Relaxed structures from a DFT study of Sn on Si's site next to a vacancy of O in SiO2 (P3221)

They can include metastable forms, forms that only their symmetry keeps from distorting, and reference structures, such as a clean host or a free molecule. Many lattices were held, and may come from another functional. Learned potentials proposed many of the starting structures, and made any amorphous part.

A supercell with the defect (95 O, 47 Si and 1 Sn atoms), relaxed in r2SCAN:
143
Lattice="-12.2981 4.2602 0 -2.4596 -12.7805 0 7.3788 4.2602 10.8321" pbc="T T T"
Si -6.041 -10.499 0.005
Si -1.169 -1.995 0.021
Sn -13.025 -6.123 0.227
O -4.581 -10.265 0.639
O -9.561 -1.764 0.645
O -4.623 -1.769 0.642
O -7.07 2.487 0.614
O -7.123 -6.006 0.695
O -2.19 -5.997 0.668
O -12 2.485 0.652
O -9.634 -6.721 1.061
O -4.647 -6.753 1.151
O -12.019 -2.546 1.152
O -7.086 -2.497 1.156
O -2.165 -2.496 1.194
O -9.53 1.767 1.166
O -4.598 1.778 1.163
O -2.145 -11.098 1.38
Si -11.023 -6.511 1.826
Si -6.09 -6.53 1.826
Si -1.18 -6.545 1.803
Si -8.541 -2.256 1.801
Si -3.636 -2.28 1.819
Si -10.994 1.983 1.809
Si -6.07 1.986 1.783
Si -3.633 -10.789 1.85
O -6.615 -7.923 2.443
O -1.698 -7.946 2.427
O -4.161 -3.677 2.436
O -9.061 -3.649 2.433
O -11.506 0.593 2.447
O -6.592 0.597 2.419
O -1.812 0.632 2.449
O -11.521 -7.899 2.462
O -10.968 -5.351 2.94
O -3.638 -9.648 3.015
O -6.018 -5.431 3.009
O -1.063 -5.447 2.988
O -8.465 -1.15 2.978
O -3.6 -1.19 3.015
O 1.368 -1.16 2.98
O -6.034 3.1 2.957
Si -7.554 -8.543 3.605
Si -2.65 -8.526 3.609
Si -5.085 -4.267 3.626
Si -0.142 -4.28 3.619
Si -9.988 -4.236 3.615
Si -7.517 -0.002 3.604
Si -2.675 -0.02 3.635
Si -10.014 4.251 3.628
O -8.499 -7.394 4.233
O -3.531 -7.328 4.229
O -1.083 -3.128 4.245
O -8.45 1.151 4.239
O -10.881 -3.081 4.283
O -6.013 -3.108 4.255
O -3.616 1.094 4.325
O 1.368 1.144 4.271
O -1.7 -9.135 4.772
O -9.067 -4.904 4.754
O -4.148 -4.856 4.805
O 0.797 -4.862 4.801
O -6.574 -0.605 4.77
O -1.673 -0.621 4.757
O -4.164 3.629 4.775
O -9.051 3.651 4.773
Si -8.539 -6.281 5.407
Si -3.612 -6.245 5.425
Si -6.063 -1.99 5.425
Si -1.131 -1.996 5.4
Si -8.511 2.269 5.406
Si -3.63 2.261 5.44
Si 1.298 2.274 5.424
Si 1.331 -6.232 5.463
O -7.072 -6.054 6.033
O 0.337 -1.758 6.03
O -7.043 2.529 6.02
O -2.149 2.521 6.032
O -2.157 -6.004 6.075
O -4.599 -1.771 6.072
O -9.531 -1.712 6.148
O 2.763 2.521 6.054
O -4.615 -6.802 6.566
O 0.303 -6.766 6.591
O -7.071 -2.483 6.582
O -2.115 -2.48 6.587
O 2.794 -2.489 6.581
O 0.305 1.767 6.593
O -7.079 6.018 6.581
O -4.597 1.806 6.653
Si -6.076 -6.554 7.207
Si -1.155 -6.524 7.233
Si -3.587 -2.305 7.216
Si 1.326 -2.261 7.21
Si -6.091 2.017 7.226
Si -1.166 2.005 7.205
Si 3.761 2.011 7.223
Si -8.5 -2.24 7.288
O -4.059 -3.732 7.8
O 0.792 -3.648 7.841
O -6.648 0.628 7.81
O -1.726 0.611 7.8
O -1.695 -7.911 7.857
O -9.036 -3.644 7.878
O 3.228 0.626 7.856
O -4.166 4.855 7.857
O -5.992 -5.433 8.364
O -1.073 -5.413 8.406
O -3.534 -1.214 8.43
O 1.371 -1.147 8.385
O -6.069 3.125 8.405
O -1.103 3.096 8.397
O 3.835 3.127 8.388
O 3.907 -5.428 8.493
Si 2.313 -8.51 9.038
Si -5.053 -4.268 8.973
Si -0.129 -4.259 9.021
Si -2.613 -0.008 8.994
Si 2.292 0.015 9.024
Si -5.106 4.258 9.031
Si -0.171 4.257 9.025
Si -7.506 0.061 9.07
O -5.942 -3.061 9.525
O 3.789 -3.044 9.62
O 1.345 1.166 9.645
O 1.379 -7.354 9.665
O -1.064 -3.101 9.651
O -3.56 1.109 9.671
O -6.023 5.412 9.681
O -1.116 5.403 9.653
O -4.142 -4.868 10.183
O 0.806 -4.853 10.196
O -1.637 -0.582 10.151
O 3.213 -0.57 10.216
O -4.168 3.62 10.186
O 5.683 3.646 10.217
O 0.768 3.66 10.199
O -6.52 -0.302 10.283
Si -1.153 -1.974 10.797
Si 3.738 -1.971 10.827
Si -3.637 2.243 10.828
Si 1.296 2.271 10.826
Si -1.162 6.525 10.819
